Relaxed crystal structures

Cs4RbAu4 (I4/m), relaxed in r2SCAN:
{"group": "I4/m", "cell": {"a": 11.385, "c": 7.232}, "sites": [["Cs", "8h", 0.1908, 0.4003, 0], ["Rb", "2a", 0, 0, 0], ["Au", "8h", 0.1006, 0.7103, 0]]}

CsRbAu2 (R-3m), relaxed in r2SCAN:
{"group": "R-3m", "cell": {"a": 5.027, "c": 24.656}, "sites": [["Cs", "3a", 0, 0, 0], ["Rb", "3b", 0, 0, 0.5], ["Au", "6c", 0, 0, 0.2458]]}

Cs4RbAu5 (I4/m), relaxed in r2SCAN:
{"group": "I4/m", "cell": {"a": 11.397, "c": 7.215}, "sites": [["Cs", "8h", 0.2001, 0.4026, 0], ["Rb", "2a", 0, 0, 0], ["Au", "8h", 0.0976, 0.7077, 0], ["Au", "2b", 0, 0, 0.5]]}

Cs3RbAu4 (P-3m1), relaxed in r2SCAN:
{"group": "P-3m1", "cell": {"a": 4.908, "c": 17.72}, "sites": [["Rb", "1a", 0, 0, 0], ["Cs", "2c", 0, 0, 0.2454], ["Cs", "1b", 0, 0, 0.5], ["Au", "2d", "1/3", "2/3", 0.1174], ["Au", "2d", "1/3", "2/3", 0.6273]]}

Cs3RbAu4 (P63/mmc), relaxed in r2SCAN:
{"group": "P6_3/mmc", "cell": {"a": 12.243, "c": 7.156}, "sites": [["Rb", "2c", "1/3", "2/3", 0.25], ["Cs", "6h", 0.8328, 0.6656, 0.25], ["Au", "2d", "1/3", "2/3", 0.75], ["Au", "6h", 0.1705, 0.341, 0.25]]}

Fr4RbAu5 (I4/m), relaxed in r2SCAN:
{"group": "I4/m", "cell": {"a": 11.514, "c": 7.293}, "sites": [["Fr", "8h", 0.1998, 0.4039, 0], ["Rb", "2a", 0, 0, 0], ["Au", "8h", 0.0974, 0.7104, 0], ["Au", "2b", 0, 0, 0.5]]}

Cs3Rb2Au5 (R-3m), relaxed in r2SCAN:
{"group": "R-3m", "cell": {"a": 5.051, "c": 61.899}, "sites": [["Cs", "3a", 0, 0, 0], ["Cs", "6c", 0, 0, 0.2013], ["Rb", "6c", 0, 0, 0.3996], ["Au", "6c", 0, 0, 0.0974], ["Au", "6c", 0, 0, 0.2983], ["Au", "3b", 0, 0, 0.5]]}

CsAu (Cmcm), no spin, relaxed in r2SCAN:
{"group": "Cmcm", "cell": {"a": 5.043, "b": 12.71, "c": 5.004}, "sites": [["Cs", "4c", 0, 0.1409, 0.25], ["Au", "4c", 0, 0.4386, 0.25]]}

Cs4RbAu5 (P4/mmm), relaxed in r2SCAN:
{"group": "P4/mmm", "cell": {"a": 4.24, "c": 21.157}, "sites": [["Cs", "2g", 0, 0, 0.1949], ["Cs", "2g", 0, 0, 0.3985], ["Rb", "1a", 0, 0, 0], ["Au", "1d", 0.5, 0.5, 0.5], ["Au", "2h", 0.5, 0.5, 0.0905], ["Au", "2h", 0.5, 0.5, 0.2969]]}

Cs4RbAu5 (Cmcm), relaxed in r2SCAN:
{"group": "Cmcm", "cell": {"a": 25.009, "b": 12.625, "c": 4.978}, "sites": [["Rb", "4c", 0, 0.1398, 0.25], ["Cs", "8g", 0.1973, 0.1404, 0.25], ["Cs", "8g", 0.3999, 0.1412, 0.25], ["Au", "4c", 0, 0.4356, 0.25], ["Au", "8g", 0.2015, 0.4383, 0.25], ["Au", "8g", 0.405, 0.4386, 0.25]]}

Cs4PtAu2 (Pnma), relaxed in r2SCAN:
{"group": "Pnma", "cell": {"a": 19.707, "b": 5.013, "c": 11.924}, "sites": [["Cs", "4c", 0.1525, 0.25, 1.0015], ["Cs", "4c", 0.4562, 0.25, 0.746], ["Cs", "4c", 0.1744, 0.25, 0.411], ["Cs", "4c", 0.3828, 0.25, 0.1793], ["Pt", "4c", 0.0139, 0.25, 0.4953], ["Au", "4c", 0.4754, 0.25, 0.4467], ["Au", "4c", 0.2623, 0.25, 0.7063]]}

Cs4PtAu2 (Pnma), relaxed in r2SCAN:
{"group": "Pnma", "cell": {"a": 20.986, "b": 4.957, "c": 11.434}, "sites": [["Cs", "4c", 0.1446, 0.25, 1.007], ["Cs", "4c", 0.4429, 0.25, 0.7505], ["Cs", "4c", 0.1972, 0.25, 0.4147], ["Cs", "4c", 0.3972, 0.25, 0.1998], ["Pt", "4c", 0.4911, 0.25, 0.4768], ["Au", "4c", 0.0354, 0.25, 0.491], ["Au", "4c", 0.2544, 0.25, 0.7084]]}
